Relaxed structures from a DFT study of Si at the Σ3 (111)[1-10] symmetric tilt grain boundary in bcc W

They can include metastable forms and reference structures, such as a clean host or a free molecule. Learned potentials proposed many of the starting structures, and made any amorphous part.

A periodic cell (1 Si and 120 W atoms), relaxed in r2SCAN with the first 20 atoms held:
121
Lattice="8.9633 0 0 4.4816 7.7624 0 0 0 28.1601" pbc="T T T"
W 0 0 0
W 4.482 0 0
W 2.241 3.881 0
W 6.722 3.881 0
W 4.482 2.587 1.243
W 8.963 2.587 1.243
W 6.722 6.469 1.243
W 11.204 6.469 1.243
W 2.241 1.294 1.998
W 6.722 1.294 1.998
W 4.482 5.175 1.998
W 8.963 5.175 1.998
W 2.241 1.294 26.162
W 6.722 1.294 26.162
W 4.482 5.175 26.162
W 8.963 5.175 26.162
W 4.482 2.587 26.917
W 8.963 2.587 26.917
W 6.722 6.469 26.917
W 11.204 6.469 26.917
W 0 0.001 2.884
W 6.723 3.882 2.886
W 11.203 3.882 2.885
W 8.963 7.762 2.885
W 4.481 2.588 3.843
W 8.963 2.587 3.847
W 6.721 6.469 3.848
W 11.204 6.469 3.847
W 2.237 1.292 4.722
W 6.724 1.292 4.722
W 4.481 5.178 4.722
W 8.962 5.175 4.728
W 8.962 0 5.634
W 6.723 3.882 5.629
W 11.201 3.882 5.629
W 8.962 7.76 5.63
W 4.48 2.589 6.538
W 8.962 2.588 6.561
W 6.721 6.471 6.561
W 11.204 6.471 6.561
W 2.235 1.293 7.459
W 6.725 1.293 7.459
W 4.479 5.182 7.459
W 8.961 5.177 7.464
W 8.961 0.004 8.392
W 6.727 3.888 8.376
W 11.195 3.888 8.376
W 8.961 7.758 8.377
W 4.479 2.591 9.207
W 8.961 2.585 9.299
W 6.715 6.474 9.299
W 11.207 6.474 9.299
W 2.228 1.291 10.173
W 6.73 1.291 10.173
W 4.479 5.189 10.173
W 8.961 5.178 10.19
W 6.747 3.899 11.11
W 11.175 3.9 11.11
W 8.961 7.733 11.11
W 8.961 0.002 11.171
W 4.479 2.589 11.785
W 8.96 2.592 12.067
W 6.721 6.47 12.067
W 11.2 6.47 12.067
W 2.25 1.302 12.818
W 6.708 1.303 12.818
W 4.479 5.162 12.818
W 8.961 5.177 12.826
W 8.96 0.002 14.079
Si 4.478 2.595 14.08
W 6.762 3.908 14.079
W 11.158 3.908 14.079
W 8.96 7.719 14.08
W 2.248 1.302 15.341
W 6.706 1.302 15.342
W 4.477 5.161 15.342
W 8.959 5.177 15.333
W 8.96 2.592 16.092
W 6.72 6.469 16.093
W 11.199 6.469 16.093
W 4.478 2.589 16.375
W 8.96 0.002 16.988
W 6.746 3.899 17.049
W 11.173 3.899 17.049
W 8.96 7.733 17.049
W 2.227 1.29 17.986
W 6.729 1.29 17.987
W 4.479 5.188 17.987
W 8.96 5.177 17.969
W 8.96 2.584 18.86
W 6.714 6.474 18.86
W 11.206 6.474 18.86
W 4.479 2.59 18.952
W 8.96 0.004 19.768
W 6.726 3.888 19.784
W 11.195 3.888 19.784
W 8.961 7.758 19.783
W 2.234 1.293 20.701
W 6.724 1.293 20.701
W 4.48 5.182 20.701
W 8.961 5.177 20.695
W 4.48 2.589 21.621
W 8.961 2.588 21.599
W 6.719 6.47 21.598
W 11.202 6.47 21.599
W 8.961 0 22.526
W 6.723 3.882 22.53
W 11.2 3.882 22.53
W 8.961 7.759 22.53
W 2.237 1.292 23.438
W 6.723 1.292 23.438
W 4.48 5.178 23.437
W 8.962 5.175 23.432
W 4.48 2.588 24.317
W 8.962 2.587 24.312
W 6.721 6.469 24.312
W 11.204 6.469 24.312
W 8.962 0 25.275
W 6.723 3.882 25.274
W 11.202 3.882 25.274
W 8.963 7.761 25.274

A periodic cell (1 Si and 119 W atoms), relaxed in r2SCAN with the first 20 atoms held:
120
Lattice="8.9633 0 0 4.4816 7.7624 0 0 0 28.1601" pbc="T T T"
W 0 0 0
W 4.482 0 0
W 2.241 3.881 0
W 6.722 3.881 0
W 4.482 2.587 1.243
W 8.963 2.587 1.243
W 6.722 6.469 1.243
W 11.204 6.469 1.243
W 2.241 1.294 1.998
W 6.722 1.294 1.998
W 4.482 5.175 1.998
W 8.963 5.175 1.998
W 2.241 1.294 26.162
W 6.722 1.294 26.162
W 4.482 5.175 26.162
W 8.963 5.175 26.162
W 4.482 2.587 26.917
W 8.963 2.587 26.917
W 6.722 6.469 26.917
W 11.204 6.469 26.917
W 2.241 3.881 2.907
W 6.723 3.88 2.909
W 4.481 7.761 2.906
W 8.965 7.761 2.906
W 4.483 2.586 3.865
W 8.963 2.586 3.865
W 6.723 6.465 3.866
W 11.205 6.466 3.868
W 2.242 1.291 4.755
W 6.723 1.29 4.76
W 4.482 5.172 4.759
W 8.964 5.172 4.759
W 2.242 3.874 5.67
W 6.724 3.877 5.67
W 4.485 7.76 5.669
W 8.962 7.759 5.67
W 4.484 2.585 6.602
W 8.964 2.585 6.602
W 6.724 6.464 6.602
W 11.205 6.465 6.605
W 2.242 1.289 7.501
W 6.724 1.286 7.508
W 4.48 5.173 7.508
W 8.967 5.173 7.508
W 2.242 3.878 8.44
W 6.724 3.877 8.444
W 4.482 7.759 8.44
W 8.966 7.759 8.44
W 4.487 2.584 9.349
W 8.961 2.585 9.35
W 6.724 6.46 9.349
W 11.205 6.464 9.377
W 2.243 1.287 10.206
W 6.724 1.279 10.236
W 4.475 5.174 10.235
W 8.973 5.175 10.235
W 0.025 0.005 11.226
W 4.461 0.006 11.227
W 2.243 3.849 11.229
W 6.725 3.876 11.181
W 4.488 2.581 12.104
W 8.963 2.581 12.104
W 6.725 6.46 12.107
W 11.206 6.462 12.129
Si 2.244 1.29 12.7
W 6.726 1.305 12.847
W 4.501 5.158 12.845
W 8.95 5.157 12.846
W 2.241 3.87 14.097
W 6.723 3.872 14.066
W 4.485 7.759 14.096
W 8.96 7.76 14.096
W 2.239 1.288 15.127
W 6.72 1.274 15.321
W 4.469 5.173 15.32
W 8.972 5.174 15.32
W 4.474 2.577 16.037
W 8.968 2.578 16.036
W 6.721 6.469 16.034
W 11.203 6.461 16.072
W 0.014 0.002 16.956
W 4.466 0.002 16.956
W 2.239 3.859 16.956
W 6.721 3.876 16.968
W 2.24 1.288 17.887
W 6.721 1.292 17.925
W 4.484 5.168 17.925
W 8.96 5.168 17.925
W 4.477 2.58 18.811
W 8.967 2.58 18.811
W 6.722 6.469 18.811
W 11.203 6.464 18.81
W 2.24 3.874 19.715
W 6.722 3.877 19.72
W 4.484 7.761 19.715
W 8.959 7.761 19.715
W 2.24 1.29 20.645
W 6.722 1.289 20.654
W 4.48 5.171 20.654
W 8.963 5.171 20.654
W 4.48 2.584 21.556
W 8.963 2.584 21.556
W 6.721 6.466 21.556
W 11.203 6.465 21.558
W 2.24 3.876 22.492
W 6.722 3.877 22.491
W 4.482 7.759 22.493
W 8.961 7.759 22.493
W 2.24 1.291 23.4
W 6.722 1.291 23.4
W 4.482 5.172 23.401
W 8.963 5.173 23.401
W 4.481 2.586 24.295
W 8.963 2.586 24.295
W 6.722 6.466 24.295
W 11.204 6.467 24.294
W 0 -0.001 25.253
W 2.24 3.88 25.252
W 6.722 3.88 25.253
W 8.963 7.762 25.252

A periodic cell (1 Si and 120 W atoms), relaxed in r2SCAN with the first 20 atoms held:
121
Lattice="8.9633 0 0 4.4816 7.7624 0 0 0 28.1601" pbc="T T T"
W 0 0 0
W 4.482 0 0
W 2.241 3.881 0
W 6.722 3.881 0
W 4.482 2.587 1.243
W 8.963 2.587 1.243
W 6.722 6.469 1.243
W 11.204 6.469 1.243
W 2.241 1.294 1.998
W 6.722 1.294 1.998
W 4.482 5.175 1.998
W 8.963 5.175 1.998
W 2.241 1.294 26.162
W 6.722 1.294 26.162
W 4.482 5.175 26.162
W 8.963 5.175 26.162
W 4.482 2.587 26.917
W 8.963 2.587 26.917
W 6.722 6.469 26.917
W 11.204 6.469 26.917
W 0 0 2.887
W 4.482 0 2.887
W 2.242 3.881 2.889
W 6.723 3.88 2.886
W 4.482 2.586 3.847
W 8.965 2.586 3.847
W 6.723 6.468 3.842
W 11.205 6.468 3.846
W 2.242 1.292 4.726
W 6.724 1.292 4.726
W 4.483 5.173 4.726
W 8.964 5.173 4.726
W 2.243 3.878 5.631
W 6.724 3.879 5.63
W 4.483 7.759 5.631
W 8.965 7.758 5.631
W 4.483 2.586 6.558
W 8.967 2.586 6.558
W 6.725 6.466 6.557
W 11.206 6.465 6.558
W 2.243 1.297 7.456
W 6.725 1.291 7.455
W 4.479 5.169 7.457
W 8.971 5.168 7.457
W -0.001 0 8.376
W 4.487 0 8.376
W 2.244 3.879 8.385
W 6.725 3.876 8.377
W 6.725 6.466 9.248
W 4.482 2.586 9.288
W 8.969 2.586 9.289
W 11.207 6.463 9.288
W 2.244 1.288 10.182
W 6.725 1.29 10.165
W 4.486 5.173 10.183
W 8.965 5.173 10.182
W 4.491 -0.001 11.108
W 2.244 3.877 11.132
W 6.726 3.87 11.108
W 13.443 7.761 11.108
W 6.726 6.463 11.923
W 4.476 2.588 12.026
W 8.976 2.588 12.026
W 11.208 6.452 12.026
W 2.245 1.321 12.834
W 6.727 1.289 12.783
W 4.458 5.154 12.836
W 8.995 5.154 12.835
W 4.555 0.037 13.965
W 8.895 0.036 13.965
W 6.725 3.792 13.965
W 2.243 3.875 14.056
W 6.727 6.465 14.457
W 6.72 1.285 15.303
W 2.238 1.287 15.363
W 4.484 5.169 15.365
W 8.963 5.165 15.364
W 4.487 2.575 16.067
W 8.954 2.574 16.068
W 11.203 6.469 16.067
Si 6.714 6.458 16.741
W 8.944 0.002 17.002
W 2.24 3.876 16.977
W 6.721 3.854 17
W 8.973 7.761 16.997
W 6.72 1.288 17.941
W 2.239 1.281 17.97
W 4.486 5.172 17.971
W 8.956 5.171 17.97
W 4.478 2.582 18.844
W 8.963 2.582 18.845
W 11.202 6.463 18.845
W 6.721 6.465 19.065
W 2.24 3.877 19.732
W 4.504 0.01 19.774
W 8.938 0.01 19.775
W 6.721 3.85 19.774
W 2.24 1.304 20.703
W 6.721 1.29 20.68
W 4.468 5.164 20.702
W 8.973 5.164 20.702
W 4.476 2.586 21.589
W 8.966 2.587 21.589
W 6.721 6.465 21.648
W 11.202 6.461 21.59
W 4.487 0 22.526
W 8.956 0 22.527
W 2.239 3.878 22.517
W 6.721 3.87 22.527
W 2.24 1.293 23.43
W 6.721 1.291 23.425
W 4.48 5.171 23.429
W 8.964 5.171 23.429
W 4.48 2.586 24.309
W 8.963 2.586 24.31
W 6.722 6.468 24.325
W 11.203 6.466 24.309
W 4.483 0 25.271
W 8.96 0 25.271
W 2.24 3.88 25.268
W 6.722 3.878 25.271

A periodic cell (1 Si and 119 W atoms), relaxed in r2SCAN with the first 20 atoms held:
120
Lattice="8.9633 0 0 4.4816 7.7624 0 0 0 28.1601" pbc="T T T"
W 0 0 0
W 4.482 0 0
W 2.241 3.881 0
W 6.722 3.881 0
W 4.482 2.587 1.243
W 8.963 2.587 1.243
W 6.722 6.469 1.243
W 11.204 6.469 1.243
W 2.241 1.294 1.998
W 6.722 1.294 1.998
W 4.482 5.175 1.998
W 8.963 5.175 1.998
W 2.241 1.294 26.162
W 6.722 1.294 26.162
W 4.482 5.175 26.162
W 8.963 5.175 26.162
W 4.482 2.587 26.917
W 8.963 2.587 26.917
W 6.722 6.469 26.917
W 11.204 6.469 26.917
W 0 -0.001 2.907
W 6.724 3.882 2.902
W 11.203 3.882 2.902
W 8.964 7.761 2.902
W 4.482 2.588 3.857
W 8.964 2.587 3.862
W 6.722 6.469 3.862
W 11.205 6.469 3.861
W 2.243 1.294 4.753
W 6.721 1.294 4.753
W 4.482 5.172 4.753
W 8.964 5.174 4.753
W 0.001 0 5.664
W 6.725 3.881 5.66
W 11.202 3.881 5.66
W 8.964 7.76 5.66
W 4.482 2.588 6.589
W 8.964 2.584 6.593
W 6.72 6.472 6.593
W 11.208 6.471 6.594
W 2.237 1.291 7.491
W 6.727 1.291 7.491
W 4.482 5.181 7.491
W 8.963 5.176 7.498
W 6.731 3.887 8.421
W 11.196 3.887 8.421
W 8.964 7.755 8.422
W 0.001 0.001 8.455
W 4.482 2.588 9.286
W 8.964 2.584 9.337
W 6.719 6.472 9.336
W 11.209 6.472 9.337
W 2.265 1.307 10.224
W 6.699 1.308 10.225
W 4.482 5.148 10.225
W 8.964 5.176 10.218
W 0.001 0.002 11.204
W 6.735 3.887 11.18
W 11.195 3.887 11.181
W 8.965 7.751 11.183
Si 4.484 2.59 11.967
W 8.964 2.579 12.09
W 6.716 6.472 12.09
W 11.212 6.471 12.09
W 2.262 1.305 12.824
W 6.705 1.305 12.825
W 4.483 5.154 12.825
W 8.965 5.175 12.837
W 6.729 3.881 14.088
W 11.192 3.882 14.089
W 8.961 7.746 14.086
W 4.48 7.756 14.069
W 2.235 1.283 15.307
W 6.718 1.283 15.308
W 4.476 5.166 15.309
W 8.957 5.164 15.316
W 4.477 2.578 16.088
W 8.959 2.578 16.082
W 6.718 6.46 16.082
W 11.199 6.46 16.082
W 2.238 3.871 16.979
W 6.716 3.871 16.979
W 4.477 7.754 16.961
W 8.959 7.756 16.978
W 2.236 1.286 17.937
W 6.72 1.286 17.938
W 4.478 5.17 17.938
W 8.96 5.168 17.94
W 4.478 2.581 18.816
W 8.96 2.579 18.825
W 6.717 6.464 18.825
W 11.203 6.464 18.825
W 6.72 3.877 19.736
W 11.2 3.877 19.736
W 4.479 7.758 19.736
W 8.96 7.757 19.737
W 2.239 1.289 20.665
W 6.718 1.289 20.665
W 4.479 5.169 20.665
W 8.96 5.17 20.665
W 4.479 2.583 21.57
W 8.961 2.583 21.571
W 6.72 6.464 21.571
W 11.201 6.464 21.571
W 2.238 3.876 22.501
W 6.72 3.876 22.502
W 4.48 7.757 22.5
W 8.961 7.757 22.502
W 2.24 1.29 23.41
W 6.721 1.29 23.41
W 4.48 5.171 23.41
W 8.962 5.171 23.41
W 4.48 2.585 24.298
W 8.962 2.585 24.298
W 6.721 6.467 24.298
W 11.203 6.467 24.298
W 2.24 3.88 25.258
W 6.722 3.88 25.258
W 4.48 7.762 25.257
W 8.962 7.761 25.258

A periodic cell (1 Si and 119 W atoms), relaxed in r2SCAN with the first 20 atoms held:
120
Lattice="8.9633 0 0 4.4816 7.7624 0 0 0 28.1601" pbc="T T T"
W 0 0 0
W 4.482 0 0
W 2.241 3.881 0
W 6.722 3.881 0
W 4.482 2.587 1.243
W 8.963 2.587 1.243
W 6.722 6.469 1.243
W 11.204 6.469 1.243
W 2.241 1.294 1.998
W 6.722 1.294 1.998
W 4.482 5.175 1.998
W 8.963 5.175 1.998
W 2.241 1.294 26.162
W 6.722 1.294 26.162
W 4.482 5.175 26.162
W 8.963 5.175 26.162
W 4.482 2.587 26.917
W 8.963 2.587 26.917
W 6.722 6.469 26.917
W 11.204 6.469 26.917
W 2.241 3.88 2.902
W 6.723 3.88 2.903
W 4.482 7.761 2.905
W 8.964 7.76 2.903
W 4.483 2.585 3.864
W 8.964 2.584 3.864
W 6.723 6.466 3.863
W 11.206 6.466 3.863
W 2.243 1.29 4.752
W 6.723 1.29 4.752
W 4.483 5.17 4.752
W 8.965 5.171 4.753
W 2.241 3.876 5.662
W 6.726 3.876 5.662
W 4.484 7.757 5.663
W 8.965 7.756 5.662
W 4.484 2.583 6.594
W 8.966 2.58 6.592
W 6.723 6.465 6.591
W 11.208 6.465 6.591
W 2.244 1.288 7.497
W 6.724 1.288 7.497
W 4.484 5.169 7.497
W 8.965 5.17 7.506
W 2.241 3.877 8.425
W 6.727 3.877 8.425
W 4.484 7.757 8.429
W 8.966 7.755 8.425
W 4.485 2.581 9.336
W 8.967 2.575 9.343
W 6.721 6.465 9.343
W 11.212 6.465 9.343
W 2.254 1.292 10.22
W 6.716 1.292 10.221
W 4.485 5.157 10.22
W 8.966 5.167 10.232
W 2.244 3.873 11.182
W 6.728 3.873 11.182
W 4.486 7.754 11.218
W 8.967 7.754 11.183
W 4.486 2.58 12.108
W 8.967 2.578 12.091
W 6.727 6.46 12.089
W 11.208 6.46 12.089
W 2.253 1.288 12.83
W 6.718 1.289 12.83
W 4.487 5.157 12.83
W 8.968 5.166 12.837
W 6.754 3.892 14.08
W 11.175 3.893 14.08
W 8.964 7.719 14.08
Si 4.483 7.755 14.08
W 2.247 1.292 15.33
W 6.713 1.291 15.33
W 4.479 5.16 15.331
W 8.96 5.169 15.323
W 4.48 2.582 16.052
W 8.961 2.581 16.07
W 6.72 6.463 16.07
W 11.202 6.462 16.071
W 4.48 7.757 16.942
W 2.238 3.875 16.978
W 6.721 3.875 16.978
W 8.961 7.757 16.977
W 2.249 1.294 17.939
W 6.711 1.294 17.939
W 4.48 5.16 17.939
W 8.962 5.17 17.928
W 4.48 2.583 18.824
W 8.962 2.577 18.817
W 6.716 6.467 18.817
W 11.208 6.467 18.817
W 6.723 3.879 19.735
W 11.201 3.879 19.735
W 4.48 7.759 19.731
W 8.962 7.757 19.734
W 2.24 1.29 20.662
W 6.721 1.29 20.663
W 4.481 5.171 20.663
W 8.962 5.171 20.654
W 4.481 2.584 21.566
W 8.962 2.581 21.568
W 6.72 6.466 21.569
W 11.205 6.466 21.569
W 2.238 3.877 22.498
W 6.723 3.877 22.498
W 4.481 7.758 22.497
W 8.962 7.757 22.497
W 2.241 1.291 23.408
W 6.721 1.291 23.408
W 4.481 5.171 23.408
W 8.962 5.172 23.407
W 4.481 2.586 24.296
W 8.963 2.585 24.297
W 6.721 6.467 24.297
W 11.204 6.466 24.297
W 2.24 3.881 25.257
W 6.722 3.881 25.257
W 4.481 7.762 25.255
W 8.963 7.761 25.257

A periodic cell (1 Si and 119 W atoms), relaxed in r2SCAN with the first 20 atoms held:
120
Lattice="8.9633 0 0 4.4816 7.7624 0 0 0 28.1601" pbc="T T T"
W 0 0 0
W 4.482 0 0
W 2.241 3.881 0
W 6.722 3.881 0
W 4.482 2.587 1.243
W 8.963 2.587 1.243
W 6.722 6.469 1.243
W 11.204 6.469 1.243
W 2.241 1.294 1.998
W 6.722 1.294 1.998
W 4.482 5.175 1.998
W 8.963 5.175 1.998
W 2.241 1.294 26.162
W 6.722 1.294 26.162
W 4.482 5.175 26.162
W 8.963 5.175 26.162
W 4.482 2.587 26.917
W 8.963 2.587 26.917
W 6.722 6.469 26.917
W 11.204 6.469 26.917
W 2.241 3.88 2.902
W 6.723 3.88 2.903
W 4.482 7.762 2.907
W 8.964 7.76 2.904
W 4.483 2.584 3.863
W 8.964 2.581 3.866
W 6.721 6.467 3.865
W 11.207 6.467 3.865
W 2.244 1.29 4.754
W 6.722 1.29 4.755
W 4.483 5.169 4.754
W 8.965 5.17 4.75
W 2.241 3.876 5.66
W 6.726 3.876 5.66
W 4.484 7.756 5.669
W 8.965 7.754 5.66
W 4.484 2.581 6.599
W 8.966 2.58 6.586
W 6.724 6.463 6.587
W 11.208 6.463 6.587
W 2.245 1.287 7.495
W 6.723 1.287 7.495
W 4.484 5.166 7.495
W 8.966 5.167 7.506
W 2.24 3.875 8.419
W 6.73 3.875 8.419
W 8.966 7.75 8.42
W 4.485 7.754 8.444
W 4.485 2.578 9.342
W 8.967 2.564 9.344
W 6.714 6.466 9.343
W 11.22 6.465 9.343
W 2.258 1.291 10.209
W 6.713 1.29 10.21
W 4.486 5.147 10.209
W 8.967 5.164 10.209
W 4.486 0.001 11.181
W 2.257 3.862 11.181
W 6.715 3.862 11.18
Si 4.485 7.751 11.232
W 8.967 2.602 12.064
W 6.75 6.442 12.063
W 11.186 6.442 12.064
W 4.486 2.573 12.161
W 2.183 1.244 12.809
W 6.79 1.245 12.81
W 4.487 5.233 12.809
W 8.969 5.162 12.82
W 4.484 7.749 14.029
W 2.236 3.872 14.097
W 6.732 3.872 14.096
W 8.965 7.744 14.096
W 2.264 1.295 15.302
W 6.698 1.294 15.303
W 4.48 5.133 15.301
W 8.962 5.161 15.301
W 4.481 2.575 16.092
W 8.963 2.568 16.064
W 6.716 6.459 16.064
W 11.209 6.459 16.064
W 6.728 3.873 16.98
W 11.197 3.873 16.98
W 4.481 7.75 16.965
W 8.962 7.743 16.978
W 2.24 1.282 17.93
W 6.722 1.282 17.93
W 4.481 5.165 17.929
W 8.963 5.163 17.927
W 4.481 2.577 18.823
W 8.963 2.573 18.821
W 6.718 6.461 18.821
W 11.207 6.462 18.821
W 2.24 3.874 19.73
W 6.723 3.874 19.73
W 4.481 7.754 19.728
W 8.963 7.753 19.729
W 2.241 1.286 20.663
W 6.722 1.286 20.663
W 4.481 5.166 20.663
W 8.963 5.167 20.661
W 4.481 2.58 21.567
W 8.963 2.58 21.564
W 6.721 6.462 21.565
W 11.204 6.462 21.565
W 2.24 3.875 22.5
W 6.723 3.875 22.5
W 4.481 7.755 22.497
W 8.963 7.755 22.499
W 2.24 1.289 23.407
W 6.722 1.289 23.407
W 4.481 5.17 23.407
W 8.963 5.17 23.406
W 4.481 2.584 24.297
W 8.963 2.584 24.298
W 6.722 6.466 24.298
W 11.204 6.466 24.298
W 2.24 3.88 25.256
W 6.723 3.88 25.256
W 4.482 7.761 25.256
W 8.963 7.761 25.256

A slab (119 W atoms), relaxed in r2SCAN with the first 20 atoms held:
119
Lattice="8.9633 0 0 4.4816 7.7624 0 0 0 39.32" pbc="T T F"
W 2.237 1.299 18.134
W 6.719 1.299 18.134
W 4.478 5.181 18.134
W 8.96 5.181 18.134
W 4.478 2.593 18.867
W 8.96 2.593 18.867
W 6.719 6.474 18.867
W 11.2 6.474 18.867
W 4.478 0.006 20.116
W 8.96 0.006 20.116
W 6.719 3.887 20.116
W 11.2 3.887 20.116
W 4.478 2.593 21.348
W 8.96 2.593 21.348
W 6.719 6.474 21.348
W 11.2 6.474 21.348
W 2.237 1.299 22.105
W 6.719 1.299 22.105
W 4.478 5.181 22.105
W 8.96 5.181 22.105
W 6.718 3.88 6.488
W 11.199 3.88 6.488
W 8.959 7.761 6.488
W 13.44 7.761 6.488
W 2.236 1.294 7.21
W 6.718 1.294 7.21
W 4.477 5.175 7.21
W 8.959 5.175 7.21
W 4.477 2.587 7.911
W 8.959 2.587 7.911
W 6.718 6.468 7.911
W 11.2 6.468 7.911
W 4.477 0.001 8.975
W 8.959 0.001 8.975
W 6.718 3.882 8.975
W 11.2 3.882 8.975
W 2.236 1.296 9.851
W 6.718 1.296 9.851
W 4.477 5.177 9.851
W 8.959 5.177 9.851
W 4.477 2.591 10.794
W 8.959 2.591 10.794
W 6.718 6.472 10.794
W 11.2 6.472 10.794
W 4.478 0.004 11.71
W 8.959 0.004 11.71
W 6.718 3.886 11.71
W 11.2 3.886 11.71
W 2.237 1.297 12.636
W 6.718 1.297 12.636
W 4.478 5.178 12.636
W 8.959 5.178 12.636
W 4.478 2.592 13.528
W 8.959 2.592 13.528
W 6.718 6.473 13.528
W 11.2 6.473 13.528
W 4.478 0.004 14.459
W 8.959 0.004 14.459
W 6.718 3.885 14.459
W 11.2 3.885 14.459
W 2.237 1.298 15.363
W 6.719 1.298 15.363
W 4.478 5.179 15.363
W 8.959 5.179 15.363
W 4.478 2.592 16.259
W 8.959 2.592 16.259
W 6.719 6.474 16.259
W 11.2 6.474 16.259
W 4.478 0.006 17.216
W 8.96 0.006 17.216
W 6.719 3.887 17.215
W 11.2 3.886 17.216
W 4.477 0.006 23.009
W 8.96 0.006 23.009
W 6.719 3.886 23.011
W 11.2 3.886 23.009
W 4.479 2.593 23.968
W 8.959 2.593 23.968
W 6.719 6.472 23.969
W 11.2 6.473 23.969
W 4.475 5.181 24.849
W 8.962 5.181 24.849
W 2.237 1.298 24.851
W 6.719 1.295 24.85
W 4.471 0.008 25.764
W 8.966 0.008 25.764
W 6.719 3.885 25.761
W 11.2 3.877 25.765
W 4.478 2.593 26.681
W 8.959 2.593 26.681
W 6.719 6.471 26.681
W 11.2 6.472 26.688
W 2.237 1.298 27.629
W 6.719 1.301 27.586
W 4.48 5.178 27.585
W 8.957 5.178 27.585
W 0.007 0.012 28.527
W 4.466 0.012 28.527
W 2.237 3.872 28.529
W 6.719 3.886 28.519
W 4.476 2.59 29.449
W 8.961 2.59 29.449
W 6.718 6.475 29.448
W 11.2 6.473 29.418
W 6.718 1.274 30.329
W 4.458 5.189 30.328
W 8.979 5.189 30.328
W 2.237 1.297 30.492
W 4.477 0.003 31.295
W 8.96 0.003 31.295
W 6.718 3.882 31.276
W 11.2 3.884 31.295
W 4.519 2.612 32.048
W 8.918 2.612 32.048
W 6.718 6.424 32.047
W 11.2 6.471 32.085
W 6.718 1.251 32.825
W 4.442 5.199 32.822
W 8.994 5.199 32.822

A slab (1 Si and 119 W atoms), relaxed in r2SCAN with the first 20 atoms held:
120
Lattice="8.9633 0 0 4.4816 7.7624 0 0 0 39.32" pbc="T T F"
W 2.237 1.299 18.134
W 6.719 1.299 18.134
W 4.478 5.181 18.134
W 8.96 5.181 18.134
W 4.478 2.593 18.867
W 8.96 2.593 18.867
W 6.719 6.474 18.867
W 11.2 6.474 18.867
W 4.478 0.006 20.116
W 8.959 0.006 20.116
W 6.719 3.887 20.116
W 11.2 3.887 20.116
W 4.478 2.593 21.348
W 8.96 2.593 21.348
W 6.719 6.474 21.348
W 11.2 6.474 21.348
W 2.237 1.299 22.105
W 6.719 1.299 22.105
W 4.478 5.181 22.105
W 8.96 5.181 22.105
W 4.482 0.003 6.488
W 8.963 0.003 6.488
W 6.722 3.884 6.488
W 11.204 3.884 6.488
W 2.241 1.298 7.21
W 6.722 1.298 7.21
W 4.481 5.179 7.21
W 8.963 5.179 7.21
W 4.481 2.591 7.911
W 8.963 2.591 7.911
W 6.722 6.473 7.911
W 11.204 6.473 7.911
W 4.481 0.005 8.976
W 8.962 0.005 8.976
W 6.721 3.886 8.976
W 11.203 3.886 8.976
W 2.24 1.299 9.851
W 6.721 1.299 9.851
W 4.481 5.18 9.851
W 8.962 5.18 9.851
W 4.48 2.594 10.795
W 8.962 2.594 10.795
W 6.721 6.476 10.795
W 11.203 6.476 10.795
W 4.48 0.007 11.71
W 8.962 0.007 11.71
W 6.721 3.889 11.71
W 11.203 3.889 11.71
W 2.239 1.299 12.637
W 6.721 1.299 12.637
W 4.48 5.181 12.637
W 8.961 5.181 12.637
W 4.479 2.594 13.528
W 8.961 2.594 13.528
W 6.72 6.475 13.528
W 11.202 6.475 13.528
W 4.479 0.005 14.46
W 8.961 0.005 14.46
W 6.72 3.887 14.459
W 11.202 3.886 14.46
W 2.238 1.3 15.364
W 6.72 1.3 15.364
W 4.479 5.181 15.364
W 8.96 5.181 15.364
W 4.479 2.593 16.259
W 8.96 2.593 16.259
W 6.719 6.474 16.259
W 11.201 6.475 16.259
W 4.478 0.006 17.217
W 8.96 0.006 17.217
W 6.719 3.887 17.217
W 11.201 3.887 17.217
W 4.478 0.006 23.006
W 8.959 0.005 23.006
W 6.719 3.887 23.009
W 11.201 3.888 23.005
W 4.479 2.594 23.967
W 8.959 2.594 23.967
W 6.719 6.473 23.968
W 11.2 6.474 23.971
W 2.237 1.3 24.844
W 6.719 1.297 24.852
W 4.475 5.182 24.851
W 8.962 5.182 24.851
W 4.476 0.007 25.764
W 8.962 0.007 25.764
W 6.719 3.887 25.763
W 11.2 3.883 25.764
W 4.48 2.595 26.681
W 8.958 2.595 26.681
W 6.719 6.472 26.681
W 11.2 6.474 26.687
W 2.237 1.3 27.588
W 6.719 1.301 27.597
W 4.478 5.182 27.596
W 8.96 5.182 27.596
W 4.481 0.006 28.523
W 8.957 0.006 28.523
W 6.719 3.888 28.53
W 11.2 3.89 28.524
W 4.484 2.598 29.448
W 8.954 2.598 29.448
W 6.719 6.468 29.448
W 11.2 6.475 29.468
W 2.237 1.3 30.234
W 6.719 1.291 30.346
W 4.47 5.185 30.345
W 8.967 5.185 30.346
W 6.718 3.886 31.312
W 0.02 0.019 31.355
W 4.454 0.019 31.355
W 2.237 3.86 31.359
W 4.488 2.598 32.093
W 8.95 2.598 32.093
W 6.718 6.464 32.092
W 11.2 6.474 32.102
Si 2.237 1.301 32.753
W 6.719 1.294 32.842
W 4.477 5.182 32.841
W 8.96 5.182 32.841
